Relaxed structures: Fm-3m GdSb(100) on Fm-3m TiN(100)

4 cells of GdSb(100) on 9 of TiN(100), with [01-1] along [011]; the film is strained by +1.9% and +1.9% in the plane and −0.4% along its normal. The learned potential PET-MAD placed the film on the substrate, for up to three pairs of terminations. DFT then relaxed up to 6 Å on each side of the interface, with the rest of the substrate held and the rest of the film rigid, and the same atoms of each slab alone.

The interface (16 Gd, 54 N, 16 Sb and 54 Ti atoms), relaxed in r2SCAN+rVV10:
140
Lattice="8.9787 0 0 0 8.9787 0 0 0 35.84" pbc="T T F"
N 0.001 0 6.508
N 2.994 0 6.508
N 5.987 0 6.508
N 0.001 2.993 6.508
N 2.994 2.993 6.508
N 5.987 2.993 6.508
N 0.001 5.985 6.508
N 2.994 5.985 6.508
N 5.987 5.985 6.508
Ti 1.496 1.494 6.69
Ti 4.489 1.494 6.69
Ti 7.482 1.494 6.69
Ti 1.496 4.487 6.69
Ti 4.489 4.487 6.69
Ti 7.482 4.487 6.69
Ti 1.496 7.48 6.69
Ti 4.489 7.48 6.69
Ti 7.482 7.48 6.69
N 1.496 1.495 8.671
N 4.489 1.495 8.671
N 7.482 1.495 8.671
Ti 2.991 2.991 8.691
Ti 5.984 2.991 8.691
Ti 8.976 2.991 8.691
N 1.496 4.488 8.671
N 4.489 4.488 8.671
N 7.482 4.488 8.671
Ti 2.991 5.984 8.691
Ti 5.984 5.984 8.691
Ti 8.976 5.984 8.691
N 1.496 7.481 8.671
N 4.489 7.481 8.671
N 7.482 7.481 8.671
Ti 2.991 8.977 8.691
Ti 5.984 8.977 8.691
Ti 8.976 8.977 8.691
Ti 1.494 1.496 10.771
Ti 4.487 1.496 10.771
Ti 7.48 1.496 10.771
N -0.001 2.992 10.8
N 2.992 2.992 10.8
N 5.985 2.992 10.8
Ti 1.494 4.489 10.771
Ti 4.487 4.489 10.771
Ti 7.48 4.489 10.771
N -0.001 5.984 10.8
N 2.992 5.984 10.8
N 5.985 5.984 10.8
Ti 1.494 7.482 10.771
Ti 4.487 7.482 10.771
Ti 7.48 7.482 10.771
N -0.001 8.977 10.8
N 2.992 8.977 10.8
N 5.985 8.977 10.8
N 7.48 1.497 12.835
N 7.48 4.488 12.835
Ti 2.991 0 12.916
N 1.497 1.491 12.87
N 4.484 1.491 12.87
Ti 0 2.992 12.882
Ti 2.991 2.992 12.91
Ti 5.981 2.993 12.882
N 1.497 4.493 12.87
N 4.484 4.494 12.871
Ti 2.991 5.985 12.917
Ti 5.983 5.987 12.904
Ti 8.977 5.987 12.904
N 1.501 7.482 12.897
N 4.48 7.482 12.897
N 7.48 7.482 12.865
Ti 5.983 8.976 12.904
Ti 8.977 8.976 12.904
Ti 7.479 1.443 14.904
Ti 7.479 4.542 14.905
Ti 1.529 1.466 14.972
Ti 4.453 1.467 14.972
N 2.99 2.993 15.027
N 5.982 2.992 14.96
N 8.978 2.992 14.959
Ti 1.529 4.518 14.973
Ti 4.453 4.517 14.973
N 0.012 5.991 15.02
N 5.968 5.991 15.02
Ti 7.48 7.481 14.981
N 0.012 8.972 15.018
N 5.968 8.972 15.019
N 2.991 6.006 15.075
Ti 1.504 7.481 15.052
Ti 4.477 7.481 15.053
N 2.991 8.957 15.074
Ti 6.018 2.992 16.895
Ti 8.943 2.992 16.893
Ti 6.027 0.057 17.041
Ti 8.933 0.057 17.039
N 7.48 1.53 16.968
Ti 2.99 2.992 17.016
N 7.48 4.453 16.97
Ti 6.027 5.928 17.043
Ti 8.933 5.928 17.04
N 7.48 7.482 17.038
N 1.462 1.526 17.105
N 4.519 1.526 17.106
N 1.462 4.457 17.108
N 4.519 4.457 17.109
Ti 2.989 0.04 17.177
Ti 2.989 5.944 17.179
N 1.443 7.482 17.343
N 4.537 7.482 17.346
Sb 7.473 0.684 19.871
Sb 7.472 5.317 19.873
Gd 0.869 7.489 19.943
Gd 5.098 7.489 19.941
Sb 2.983 0.791 20.024
Sb 2.984 5.211 20.028
Gd 5.206 3.002 20.148
Gd 0.758 3.002 20.15
Gd 2.981 0.729 23.116
Gd 7.473 0.713 23.083
Sb 0.721 3.001 23.124
Sb 5.244 3 23.124
Gd 2.983 5.272 23.117
Gd 7.47 5.288 23.083
Sb 0.739 7.489 23.089
Sb 5.225 7.491 23.089
Sb 2.981 0.756 26.162
Sb 7.47 0.756 26.162
Gd 0.74 3.002 26.234
Gd 5.229 3.002 26.234
Sb 2.981 5.246 26.162
Sb 7.47 5.246 26.162
Gd 0.74 7.491 26.234
Gd 5.229 7.491 26.234
Gd 2.977 0.757 29.134
Gd 7.467 0.757 29.134
Gd 2.977 5.247 29.134
Gd 7.467 5.247 29.134
Sb 0.734 3.001 29.361
Sb 5.223 3.001 29.361
Sb 0.734 7.49 29.361
Sb 5.223 7.49 29.361

The strained slab of Fm-3m GdSb(100) alone (16 Gd and 16 Sb atoms), relaxed in r2SCAN+rVV10:
32
Lattice="8.9787 0 0 0 8.9787 0 0 0 23.04" pbc="T T F"
Sb 2.973 0.749 6.765
Sb 7.462 0.749 6.765
Sb 2.973 5.239 6.765
Sb 7.462 5.239 6.765
Gd 0.728 2.994 6.979
Gd 5.218 2.994 6.979
Gd 0.728 7.484 6.979
Gd 5.218 7.484 6.979
Gd 2.974 0.749 9.914
Gd 7.464 0.749 9.914
Gd 2.974 5.238 9.914
Gd 7.464 5.238 9.914
Sb 0.73 2.994 9.995
Sb 5.219 2.994 9.995
Sb 0.73 7.483 9.995
Sb 5.219 7.483 9.995
Sb 2.975 0.748 13.021
Sb 7.464 0.748 13.021
Sb 2.975 5.237 13.021
Sb 7.464 5.237 13.021
Gd 0.734 2.993 13.093
Gd 5.223 2.993 13.093
Gd 0.734 7.482 13.093
Gd 5.223 7.482 13.093
Gd 2.971 0.748 15.994
Gd 7.461 0.748 15.994
Gd 2.971 5.238 15.994
Gd 7.461 5.238 15.994
Sb 0.728 2.992 16.22
Sb 5.217 2.992 16.22
Sb 0.728 7.481 16.22
Sb 5.217 7.481 16.22
